Relaxed structures from a DFT study of interstitial Zn in Al7BN8 (Cm)

They can include metastable forms and reference structures, such as a clean host or a free molecule. Learned potentials proposed many of the starting structures, and made any amorphous part.

A periodic cell (Al42B6N48Zn, charge +2), relaxed in r2SCAN:
97
Lattice="9.7657 0 0.0055 4.8829 -9.1373 0.0027 -0.0177 0 -10.5579" pbc="T T T"
N 3.127 -0.011 -10.555
Al 4.988 -6.114 -10.517
Al 9.755 -6.104 -10.509
N 8.009 -3.061 -10.524
Al 9.878 -3.052 -10.503
Al 4.853 -3.036 -10.539
Al 4.994 -0.015 -10.542
N 12.87 -6.106 -10.441
N 5.508 -7.659 -9.674
Al 7.357 -7.658 -9.68
Al 12.24 -7.693 -9.696
Al 7.343 -4.547 -9.668
Al 2.46 -1.461 -9.658
N 10.355 -7.618 -9.609
Al 2.485 -4.581 -9.621
N 10.383 -4.593 -9.573
N 5.459 -4.549 -9.646
N 5.481 -1.552 -9.624
Al 7.357 -1.575 -9.648
N 10.348 -1.497 -9.614
N 12.934 -7.891 -7.996
Al 5.009 -7.682 -7.894
Al 9.691 -7.681 -7.866
Al 5.115 -4.556 -7.856
Al 4.947 -1.503 -7.857
Al 9.758 -1.526 -7.858
N 7.813 -7.782 -7.807
Al 9.696 -4.542 -7.847
N 7.804 -4.441 -7.802
N 7.874 -1.735 -7.786
N 3.033 -1.312 -7.82
N 3.148 -4.473 -7.615
Zn 12.034 -6.432 -7.183
Al 2.374 -2.805 -7.061
B 7.298 -9.125 -7.026
N 10.404 -9.134 -6.983
N 5.509 -6.126 -6.99
Al 7.391 -6.122 -6.969
N 10.151 -6.107 -7.003
N 5.698 -3.02 -6.995
B 7.312 -3.05 -7.012
N 10.359 -3.044 -6.986
Al 7.361 -0.118 -6.991
N 0.819 -0.047 -6.995
B 3.148 -4.622 -6.125
N 3.112 -3.278 -5.356
N 7.828 -3.05 -5.373
N 2.982 -0.038 -5.38
Al 9.763 -9.119 -5.266
N 12.855 -5.84 -5.261
Al 9.712 -3.059 -5.257
Al 0.116 -0.024 -5.256
N 12.88 -9.116 -5.248
Al 5.038 -6.101 -5.215
N 7.902 -6.112 -5.196
Al 9.759 -6.097 -5.211
Al 5.123 -3.051 -5.238
N 10.397 -1.587 -4.357
N 5.472 -7.632 -4.326
Al 7.351 -7.626 -4.319
N 10.398 -7.605 -4.348
Al 12.268 -7.645 -4.31
N 5.51 -4.574 -4.303
Al 7.376 -4.596 -4.306
N 10.308 -4.556 -4.297
Al 2.494 -1.554 -4.344
N 5.457 -1.494 -4.347
Al 7.36 -1.483 -4.349
Al 12.127 -4.509 -4.063
Al 9.842 -7.606 -2.553
Al 4.949 -1.543 -2.558
Al 9.838 -1.534 -2.567
N 12.805 -7.721 -2.495
Al 4.949 -7.641 -2.545
N 7.925 -7.502 -2.504
N 7.894 -4.706 -2.475
Al 4.972 -4.562 -2.526
Al 9.776 -4.597 -2.499
N 3.031 -1.694 -2.528
N 7.918 -1.413 -2.534
N 3.047 -4.433 -2.385
N 5.699 -6.106 -1.715
B 7.333 -6.099 -1.69
N 10.427 -6.098 -1.673
B 2.443 -3.059 -1.652
N 10.584 -3.063 -1.702
N 5.539 -3.039 -1.688
Al 7.375 -3.042 -1.682
N 0.663 -0.026 -1.723
Al 2.499 -0.014 -1.709
N 5.704 -0.011 -1.742
B 7.333 -0.044 -1.715
Al 12.262 -6.113 -1.619
N 7.857 -0.052 -0.185
N 7.875 -6.095 -0.105
N 2.971 -3.034 -0.069
Al 9.757 -0.015 -0.006

A periodic cell (Al42B6N48Zn), relaxed in r2SCAN:
97
Lattice="9.7657 0 0.0055 4.8829 -9.1373 0.0027 -0.0177 0 -10.5579" pbc="T T T"
Al 4.869 -9.123 -10.534
N 8.016 -9.116 -10.527
Al 9.893 -9.109 -10.5
Al 5.05 -6.099 -10.543
Al 9.717 -6.061 -10.47
N 12.957 -6.1 -10.527
N 8.03 -3.081 -10.468
Al 4.934 -3.012 -10.55
Al 9.922 -3.042 -10.528
Al 7.428 -4.712 -9.763
N 10.586 -4.564 -9.769
Al 2.651 -4.498 -9.821
Al 2.489 -1.474 -9.651
N 5.495 -7.632 -9.608
Al 7.388 -7.623 -9.626
N 10.389 -7.574 -9.596
Al 12.257 -7.553 -9.596
N 5.549 -4.54 -9.629
N 5.478 -1.525 -9.595
Al 7.356 -1.547 -9.598
N 10.366 -1.492 -9.616
N 8.537 -5.591 -8.416
Al 10.663 -4.764 -7.961
N 3.013 -4.375 -7.998
Al 9.688 -7.516 -7.868
Al 4.926 -4.475 -7.862
Al 4.98 -7.596 -7.829
N 7.875 -1.481 -7.758
Al 9.797 -1.505 -7.847
N 2.96 -1.362 -7.785
Al 4.867 -1.411 -7.834
N 7.809 -7.943 -7.747
N 12.834 -7.473 -7.696
Zn 8.351 -3.972 -7.529
Al 7.392 -6.271 -7.058
N 10.361 -9.048 -6.978
N 5.55 -6.024 -7.017
N 10.321 -3.131 -7.012
Al 2.489 -2.947 -6.976
B 2.409 -0.053 -7.004
N 0.764 -0.021 -6.975
Al 12.195 -9.087 -6.913
N 10.745 -6.239 -6.869
N 5.569 -2.892 -6.937
B 7.127 -2.734 -6.827
B 12.195 -6.505 -6.698
N 2.957 -0.011 -5.371
Al 9.73 -9.106 -5.251
Al 4.919 -6.071 -5.275
N 7.997 -6.058 -5.307
N 12.785 -6.142 -5.33
Al 4.966 -9.125 -5.23
N 12.853 -9.11 -5.189
Al 9.865 -6.087 -5.204
N 3.068 -3.037 -5.239
Al 4.941 -2.989 -5.196
Al 9.728 -3.023 -5.214
N 7.817 -2.925 -5.241
N 5.493 -7.575 -4.358
Al 7.37 -7.584 -4.387
N 5.468 -4.56 -4.359
Al 7.349 -4.556 -4.369
Al 12.238 -7.658 -4.257
N 10.365 -7.62 -4.303
Al 2.477 -4.537 -4.347
N 10.367 -4.538 -4.341
Al 2.469 -1.529 -4.34
N 5.459 -1.452 -4.305
N 10.359 -1.525 -4.333
Al 7.335 -1.427 -4.245
Al 4.954 -7.612 -2.571
N 7.912 -7.5 -2.574
Al 4.955 -4.545 -2.57
N 12.806 -7.739 -2.463
Al 9.822 -7.587 -2.53
N 7.925 -4.682 -2.549
Al 9.842 -4.576 -2.547
N 3.04 -4.442 -2.52
N 3.03 -1.627 -2.525
Al 4.943 -1.51 -2.534
Al 9.836 -1.489 -2.547
N 7.923 -1.359 -2.432
N 5.7 -6.083 -1.765
B 7.345 -6.128 -1.781
N 5.547 -9.114 -1.695
Al 7.387 -9.114 -1.695
N 10.59 -9.121 -1.691
N 10.421 -6.084 -1.672
Al 12.26 -6.089 -1.667
Al 7.413 -3.051 -1.677
B 2.482 -2.988 -1.734
N 5.575 -3.034 -1.714
N 10.597 -3.016 -1.737
B 12.228 -9.129 -1.65
N 7.846 -6.165 -0.307
N 3.065 -2.954 -0.214
N 12.754 -9.126 -0.059

A periodic cell (Al42B6N48Zn, charge +1, atomic moments summing to 0.5 μB), relaxed in r2SCAN:
97
Lattice="9.7657 0 0.0055 4.8829 -9.1373 0.0027 -0.0177 0 -10.5579" pbc="T T T"
Al 4.986 -6.107 -10.506
Al 9.752 -6.101 -10.511
N 8.001 -3.061 -10.519
Al 9.872 -3.054 -10.507
Al 4.851 -3.046 -10.529
Al 4.99 -0.019 -10.543
N 12.868 -6.102 -10.446
N 5.503 -7.664 -9.676
Al 7.354 -7.662 -9.675
Al 12.237 -7.684 -9.691
Al 7.337 -4.549 -9.651
Al 2.46 -1.469 -9.654
N 10.351 -7.619 -9.616
Al 2.483 -4.578 -9.598
N 5.461 -4.551 -9.623
N 10.373 -4.593 -9.581
N 5.477 -1.553 -9.623
Al 7.354 -1.572 -9.643
N 10.347 -1.5 -9.617
N 12.926 -7.869 -7.988
Al 5.007 -7.688 -7.894
Al 9.705 -7.684 -7.865
Al 4.944 -1.51 -7.853
Al 9.766 -1.528 -7.856
N 7.827 -7.794 -7.811
Al 5.064 -4.561 -7.812
Al 9.704 -4.546 -7.846
N 7.818 -4.44 -7.797
N 7.884 -1.725 -7.789
N 3.024 -1.333 -7.811
N 3.125 -4.46 -7.686
Zn 12.062 -6.373 -7.149
N 5.534 -6.155 -7.006
Al 7.398 -6.128 -6.973
N 10.155 -6.112 -7.006
N 5.719 -3.009 -7.003
B 7.316 -3.048 -7.014
N 10.354 -3.046 -6.986
Al 2.374 -2.849 -7.044
N 0.819 -0.05 -6.995
Al 7.362 -0.107 -6.991
B 2.419 0 -7.025
N 5.522 -0.002 -6.985
B 3.375 -4.615 -6.122
N 7.839 -3.047 -5.372
N 2.98 -0.036 -5.38
Al 9.761 -9.131 -5.263
N 3.1 -3.222 -5.326
Al 5.076 -3.093 -5.257
Al 9.715 -3.054 -5.257
Al 0.113 -0.01 -5.253
N 12.875 -9.112 -5.247
Al 4.998 -6.059 -5.237
N 7.912 -6.11 -5.199
Al 9.768 -6.099 -5.214
N 12.834 -5.885 -5.218
Al 2.493 -1.571 -4.359
N 10.386 -1.575 -4.356
N 5.456 -1.515 -4.357
Al 7.351 -1.486 -4.356
N 5.472 -7.61 -4.336
Al 7.345 -7.62 -4.328
N 10.389 -7.615 -4.347
Al 12.27 -7.617 -4.323
N 5.536 -4.572 -4.272
Al 7.385 -4.594 -4.306
N 10.302 -4.554 -4.299
Al 12.127 -4.512 -4.11
Al 4.946 -7.632 -2.557
Al 9.838 -7.609 -2.559
Al 4.945 -1.551 -2.569
Al 9.831 -1.532 -2.572
N 12.8 -7.723 -2.494
N 7.92 -7.503 -2.503
N 7.899 -4.709 -2.467
Al 4.964 -4.562 -2.523
Al 9.781 -4.595 -2.502
N 3.028 -1.689 -2.53
N 7.91 -1.414 -2.532
N 3.033 -4.429 -2.404
N 5.695 -6.104 -1.706
B 7.329 -6.099 -1.686
N 10.423 -6.101 -1.676
B 2.443 -3.059 -1.659
N 10.579 -3.059 -1.704
N 5.535 -3.041 -1.68
Al 7.372 -3.046 -1.68
N 0.655 -0.022 -1.727
Al 2.493 -0.017 -1.713
N 5.697 -0.015 -1.743
B 7.329 -0.039 -1.718
Al 12.26 -6.106 -1.625
N 7.853 -0.048 -0.182
N 7.872 -6.098 -0.099
N 2.968 -3.038 -0.075
N 3.139 -0.015 0.002
Al 9.753 -0.016 -0.01

A periodic cell (Al42B6N48Zn, charge +1, atomic moments summing to 0.7 μB), relaxed in r2SCAN:
97
Lattice="9.7657 0 0.0055 4.8829 -9.1373 0.0027 -0.0177 0 -10.5579" pbc="T T T"
Al 4.976 -6.08 -10.552
N 12.608 -9.135 -10.464
Al 9.857 -3.052 -10.549
N 2.981 0 -10.524
Al 9.687 -9.135 -10.362
N 5.432 -7.634 -9.664
Al 2.479 -4.581 -9.678
Al 7.363 -4.552 -9.676
N 10.366 -4.591 -9.658
N 5.484 -4.541 -9.658
N 10.315 -1.498 -9.661
Al 7.308 -7.622 -9.643
N 10.317 -7.578 -9.596
N 5.435 -1.554 -9.598
Al 2.425 -1.513 -9.642
Al 12.19 -7.504 -9.546
Al 7.307 -1.628 -9.55
Al 4.942 -7.591 -7.869
N 3.028 -4.679 -7.854
Al 4.942 -4.572 -7.883
Al 9.827 -4.559 -7.882
N 7.912 -4.457 -7.853
Al 9.825 -1.542 -7.866
N 7.897 -7.743 -7.817
Al 9.807 -7.609 -7.818
N 12.797 -7.465 -7.773
N 7.912 -1.668 -7.776
Al 4.924 -1.523 -7.821
N 3.015 -1.39 -7.817
N 5.7 -9.134 -7.061
B 7.339 -9.136 -7.033
N 10.434 -9.135 -6.991
Al 12.273 -9.135 -6.988
N 5.546 -6.076 -7.031
Al 7.381 -6.084 -7.003
N 10.585 -6.074 -7.021
B 12.231 -6.041 -7.02
Al 2.497 -3.05 -7.008
N 5.704 -3.055 -7.024
B 7.35 -3.094 -7.024
N 10.428 -3.055 -7.027
N 12.757 -6.015 -5.503
N 7.872 -3.119 -5.505
N 3.035 0.001 -5.451
Al 5.058 -9.133 -5.301
Al 9.8 -9.135 -5.273
Al 4.898 -6.081 -5.314
N 8.055 -6.089 -5.289
Al 9.912 -6.071 -5.265
Al 5.026 -3.065 -5.27
Al 9.778 -3.052 -5.312
N 3.168 -3.044 -5.292
N 12.916 -9.134 -5.234
N 5.603 -7.583 -4.465
Al 12.276 -7.518 -4.512
Al 7.392 -1.613 -4.514
N 10.48 -1.548 -4.461
Al 7.449 -7.597 -4.434
N 5.516 -4.6 -4.357
Al 7.401 -4.626 -4.376
Al 2.518 -4.51 -4.379
N 10.398 -4.532 -4.355
Al 2.56 -1.537 -4.436
N 10.403 -7.633 -4.336
N 5.517 -1.502 -4.342
N 13.073 -7.224 -2.87
N 8.184 -1.901 -2.869
Al 5.157 -7.451 -2.695
Al 10.033 -1.679 -2.692
Zn 13.048 -9.13 -2.581
Al 9.798 -7.587 -2.57
Al 9.853 -4.601 -2.582
Al 4.968 -4.532 -2.586
Al 4.918 -1.548 -2.574
N 7.893 -7.53 -2.545
N 7.949 -4.782 -2.516
N 3.065 -4.349 -2.519
N 3.01 -1.612 -2.546
N 5.409 -9.134 -1.8
Al 7.415 -3.136 -1.751
B 7.364 -6.053 -1.704
N 10.456 -6.115 -1.718
N 5.77 -6.026 -1.713
Al 12.3 -5.994 -1.748
B 2.48 -3.075 -1.71
N 10.649 -3.102 -1.712
N 5.571 -3.019 -1.72
Al 2.447 -0.001 -1.723
N 10.4 -9.136 -1.54
B 11.773 -9.132 -1.098
N 7.88 -6.103 -0.13
N 2.997 -3.031 -0.131
Al 14.609 -9.135 0.002
Al 9.768 -6.092 -0.002
N 12.881 -6.1 0.002
Al 4.885 -3.041 -0.002
N 7.996 -3.033 -0.001

A periodic cell (Al42B6N48Zn), relaxed in r2SCAN:
97
Lattice="9.7657 0 0.0055 4.8829 -9.1373 0.0027 -0.0177 0 -10.5579" pbc="T T T"
Al 14.611 -9.133 -10.529
Al 5.025 -6.107 -10.498
Al 9.779 -6.087 -10.531
N 12.887 -6.112 -10.516
N 7.954 -3.057 -10.512
Al 9.838 -3.011 -10.516
N 3.085 -0.02 -10.517
Al 4.967 -0.008 -10.507
Al 4.954 -3.059 -10.375
N 3.136 -3.093 -10.174
N 5.488 -7.653 -9.605
Al 7.368 -7.656 -9.604
N 10.372 -7.592 -9.621
Al 12.25 -7.631 -9.617
N 5.557 -4.603 -9.574
Al 7.41 -4.576 -9.604
N 10.368 -4.571 -9.627
Al 7.376 -1.551 -9.596
N 5.518 -1.509 -9.578
N 10.359 -1.496 -9.607
Al 2.487 -4.655 -9.501
Al 2.483 -1.493 -9.544
N 7.916 -7.74 -7.781
Al 4.943 -7.611 -7.837
Al 9.829 -7.625 -7.837
N 12.797 -7.529 -7.798
Al 4.957 -4.606 -7.819
Al 9.831 -4.556 -7.83
N 7.927 -4.448 -7.763
N 7.92 -1.667 -7.765
Al 4.934 -1.503 -7.817
Al 9.836 -1.534 -7.822
N 3.035 -4.769 -7.709
N 3.021 -1.366 -7.709
N 5.688 -9.131 -6.991
B 7.33 -9.122 -6.965
N 10.414 -9.131 -6.96
N 5.543 -6.115 -6.962
Al 7.38 -6.102 -6.953
N 10.574 -6.096 -7.006
B 12.226 -6.118 -6.961
N 10.435 -3.05 -6.968
N 5.689 -3.044 -7.001
B 7.341 -3.047 -6.982
Al 7.37 -0.012 -6.967
Al 2.508 -3.078 -6.947
N 7.837 -9.093 -5.395
N 12.717 -6.155 -5.449
N 7.878 -3.029 -5.4
Al 4.969 -9.103 -5.256
Al 9.732 -9.121 -5.255
Al 4.848 -6.088 -5.254
Al 9.77 -3.035 -5.253
N 8.046 -6.1 -5.239
Al 9.914 -6.095 -5.239
N 3.113 -3.069 -5.185
Al 4.996 -3.052 -5.245
N 7.981 -0.014 -5.237
N 5.602 -4.583 -4.436
Al 7.442 -4.585 -4.403
Al 2.427 -1.491 -4.45
Al 7.306 -1.505 -4.376
N 10.316 -1.509 -4.353
Al 12.24 -7.661 -4.341
N 5.465 -7.574 -4.321
Al 7.353 -7.558 -4.329
N 10.364 -7.64 -4.327
Al 2.541 -4.647 -4.337
N 10.404 -4.54 -4.314
N 5.429 -1.5 -4.338
N 3.477 -5.343 -2.858
Al 5.223 -4.754 -2.666
Al 9.823 -7.597 -2.557
Al 4.839 -7.525 -2.564
Al 9.805 -4.534 -2.56
Al 4.842 -1.533 -2.569
N 2.862 -1.398 -2.614
Al 9.63 -1.333 -2.615
N 12.706 -7.964 -2.485
N 7.936 -7.433 -2.486
N 7.886 -4.667 -2.51
N 7.762 -1.434 -2.519
B 2.002 -2.588 -2.153
N 10.334 -2.819 -1.788
N 5.454 -9.048 -1.708
Al 7.288 -8.996 -1.669
Al 12.262 -6.356 -1.692
B 7.383 -6.145 -1.653
N 10.447 -6.053 -1.706
N 5.383 -3.116 -1.689
Al 7.314 -3.06 -1.676
B 7.253 -0.086 -1.739
N 5.616 -0.031 -1.709
N 5.824 -6.156 -1.648
Zn 3.199 -3.89 -1.507
N 7.924 -6.116 -0.08
N 7.85 -0.038 -0.087

A periodic cell (Al105B15N120Zn, charge +2), relaxed in r2SCAN:
241
Lattice="9.7746 -9.1373 5.2844 -9.7746 -9.1373 -5.2844 4.8652 -9.1373 -10.5552" pbc="T T T"
Al -4.908 -18.273 -15.837
N -1.84 -19.559 -13.118
N -1.869 -16.86 -13.072
Al -4.835 -16.73 -13.132
Al 0.055 -16.749 -13.129
Al 0.049 -13.7 -13.126
N 0.844 -21.282 -12.294
N 0.65 -18.261 -12.268
B -2.448 -18.217 -12.307
N -4.245 -15.232 -12.266
Al -2.41 -15.225 -12.253
N 0.81 -15.228 -12.283
N 2.96 -21.309 -10.668
N -1.918 -18.312 -10.691
N 2.967 -15.223 -10.654
N -1.93 -12.178 -10.673
Al -0.02 -18.266 -10.563
Al -0.035 -12.184 -10.555
N 3.105 -24.374 -10.53
Al 0.268 -21.324 -10.531
Al 4.868 -21.313 -10.545
N 3.111 -18.274 -10.528
Al -4.9 -15.23 -10.55
N -1.775 -15.237 -10.531
Al 0.096 -15.227 -10.535
Al 4.87 -15.231 -10.527
N 3.125 -12.184 -10.522
Al 2.446 -16.784 -9.655
Al 2.441 -13.666 -9.651
N 5.476 -25.914 -9.626
Al 2.545 -22.872 -9.613
N 5.463 -22.82 -9.627
N 0.572 -19.772 -9.632
Al 2.487 -19.753 -9.627
N 5.484 -19.821 -9.627
N 0.574 -16.78 -9.641
N -4.279 -16.739 -9.641
Al -2.402 -16.722 -9.636
N 5.485 -16.742 -9.624
N -4.286 -13.73 -9.635
Al -2.406 -13.739 -9.641
N 0.574 -13.68 -9.639
N 5.516 -13.719 -9.593
N 0.583 -10.683 -9.636
Al 2.463 -10.693 -9.646
N 5.49 -10.631 -9.626
N 8.064 -17.022 -8.017
Al 4.936 -19.8 -7.85
Al 4.815 -16.818 -7.879
Al 0.06 -16.741 -7.853
Al -4.815 -13.692 -7.859
Al 0.052 -13.718 -7.856
Al 4.828 -13.657 -7.865
Al -4.82 -10.664 -7.864
Al 0.052 -10.636 -7.855
Al 4.885 -10.633 -7.872
N 3.038 -22.97 -7.774
Al 4.951 -22.856 -7.836
N 7.905 -22.74 -7.791
N 7.908 -20.016 -7.788
Al 0.064 -19.818 -7.838
Al 9.828 -19.833 -7.845
N 3.015 -19.679 -7.793
N 2.941 -16.916 -7.81
N -1.857 -16.634 -7.8
N -1.863 -13.83 -7.799
N 2.952 -13.539 -7.807
N -6.736 -10.785 -7.795
N 2.995 -10.769 -7.801
N -1.863 -10.513 -7.802
N 3.027 -7.487 -7.787
N 8.052 -13.586 -7.621
Zn 7.165 -15.558 -7.204
Al 7.274 -11.914 -7.07
N 0.657 -21.317 -6.971
Al 2.498 -21.321 -6.959
N 5.69 -21.326 -7.006
B 7.329 -21.343 -7.003
N 10.423 -21.333 -6.976
Al 7.371 -18.401 -7.008
N 0.79 -18.288 -7.008
B 2.41 -18.275 -7.002
N 5.525 -18.276 -6.998
N 10.617 -18.31 -6.998
N 10.399 -15.255 -6.999
N -4.073 -15.23 -7.022
B -2.441 -15.225 -7.004
N 0.646 -15.228 -6.998
Al 2.491 -15.228 -6.979
N 5.282 -15.231 -7.02
B -7.319 -12.182 -7.01
N -4.232 -12.174 -7.003
Al -2.394 -12.176 -6.994
N 0.781 -12.171 -7.013
B 2.395 -12.18 -7.008
N 5.491 -12.155 -7
N -4.07 -9.123 -7.023
B -2.447 -9.143 -6.988
N 0.642 -9.131 -6.982
Al 2.478 -9.128 -6.969
N 5.694 -9.132 -7.016
B 8.048 -13.742 -6.14
N 2.965 -18.262 -5.393
N 12.747 -18.282 -5.383
N -1.902 -15.225 -5.414
N 8.015 -12.4 -5.369
N -6.775 -12.169 -5.384
N 2.941 -12.187 -5.4
N -1.918 -9.127 -5.398
N 2.975 -6.094 -5.388
Al 0.116 -18.289 -5.251
Al 4.867 -18.257 -5.28
Al 9.895 -18.278 -5.261
N 8.008 -18.23 -5.27
Al -0.009 -15.229 -5.285
N 7.985 -14.954 -5.28
Al -4.876 -12.167 -5.29
N -1.768 -12.17 -5.265
Al 0.102 -12.171 -5.259
Al 4.82 -12.182 -5.276
N -6.63 -9.112 -5.272
Al -4.754 -9.122 -5.263
Al -0.018 -9.128 -5.268
Al 5.008 -9.14 -5.256
N 3.136 -21.316 -5.239
Al 5.013 -21.315 -5.246
N 3.031 -15.221 -5.214
Al 4.873 -15.219 -5.227
Al 9.92 -15.227 -5.223
N 3.134 -9.145 -5.249
N -1.747 -6.091 -5.223
Al 0.132 -6.09 -5.233
Al 2.494 -19.825 -4.359
Al 7.372 -19.752 -4.362
N 5.492 -19.748 -4.358
Al -2.354 -16.789 -4.394
N 0.572 -16.734 -4.353
Al 2.441 -16.728 -4.351
N 5.516 -16.73 -4.367
N -4.264 -13.678 -4.379
Al -2.366 -13.675 -4.394
N 0.56 -13.72 -4.35
N -4.269 -10.675 -4.364
Al -2.388 -10.685 -4.369
N 5.521 -10.716 -4.372
Al -7.273 -10.592 -4.408
N 0.593 -10.63 -4.358
Al 2.467 -10.629 -4.371
Al -7.281 -7.635 -4.369
N -4.275 -7.583 -4.35
Al 2.496 -7.648 -4.355
Al 2.499 -4.535 -4.353
N 0.616 -19.824 -4.345
Al 7.377 -16.791 -4.317
N 10.383 -16.743 -4.333
Al 12.28 -16.739 -4.343
Al 2.428 -13.726 -4.346
N 5.438 -13.677 -4.323
N 10.436 -13.713 -4.317
Al 7.378 -10.679 -4.35
Al -2.392 -7.579 -4.344
N 0.615 -7.641 -4.345
N 0.616 -4.543 -4.34
Al 7.252 -13.625 -4.082
Al 0.061 -16.771 -2.573
Al 4.947 -16.729 -2.574
Al -4.629 -13.679 -2.598
Al 0.052 -13.695 -2.57
Al 0.073 -10.667 -2.579
Al 4.951 -10.664 -2.58
Al -4.784 -10.613 -2.596
Al 0.083 -7.599 -2.565
Al 4.96 -7.631 -2.578
Al 0.079 -4.585 -2.562
N -1.849 -16.888 -2.526
N 7.929 -16.847 -2.51
Al 9.847 -16.757 -2.549
N 3.032 -16.623 -2.525
N 2.997 -13.831 -2.509
Al 4.884 -13.719 -2.529
Al 9.873 -13.694 -2.536
N -1.874 -13.582 -2.52
N -1.84 -10.781 -2.518
N 7.923 -10.818 -2.539
N 3.036 -10.558 -2.546
N 3.043 -7.739 -2.512
N -1.836 -7.486 -2.507
N -1.837 -4.698 -2.505
N 3.042 -4.44 -2.501
N 7.942 -13.561 -2.405
N 0.662 -18.275 -1.709
Al 2.501 -18.267 -1.708
Al -2.37 -15.253 -1.711
N 0.806 -15.232 -1.733
B 2.437 -15.227 -1.711
N 5.536 -15.221 -1.702
N 10.593 -15.228 -1.713
B 12.227 -15.228 -1.693
B -2.399 -12.151 -1.722
N 0.64 -12.182 -1.71
Al 2.479 -12.179 -1.696
N 5.7 -12.194 -1.719
B 2.463 -9.16 -1.729
N 5.548 -9.156 -1.733
Al -2.374 -9.128 -1.701
N 0.824 -9.143 -1.737
Al 7.384 -9.143 -1.706
B -2.424 -6.086 -1.708
N 0.671 -6.091 -1.686
Al 2.512 -6.09 -1.687
Al -2.378 -3.052 -1.695
N 0.832 -3.048 -1.72
Al 7.377 -15.24 -1.64
B 7.333 -12.191 -1.646
N 2.993 -9.186 -0.19
N 2.97 -15.226 -0.117
N 7.861 -12.175 -0.088
Al 0.129 -15.233 0.025
Al 4.872 -15.227 0.021
N 3.13 -12.197 0.022
Al 5.005 -12.187 0.043
Al 9.768 -12.183 0.032
N 8.023 -9.161 0.015
Al 0.125 -9.146 0.018
Al 4.896 -9.15 -0.011
Al 5.038 -6.107 0.022
Al 0.134 -3.041 0.031
N 3.146 -6.096 0.072
Al 2.505 -7.68 0.828
Al 2.487 -13.678 0.922
N 5.5 -13.733 0.936
Al 7.381 -13.737 0.944
Al 2.503 -10.707 0.913
N 5.493 -10.638 0.934
Al 7.376 -10.625 0.937
N 5.558 -7.651 0.881
Al 2.511 -4.573 0.881
Al 9.855 -10.653 2.714
Al 5.044 -7.688 2.652
N 7.941 -10.543 2.774
B 7.358 -9.168 3.573
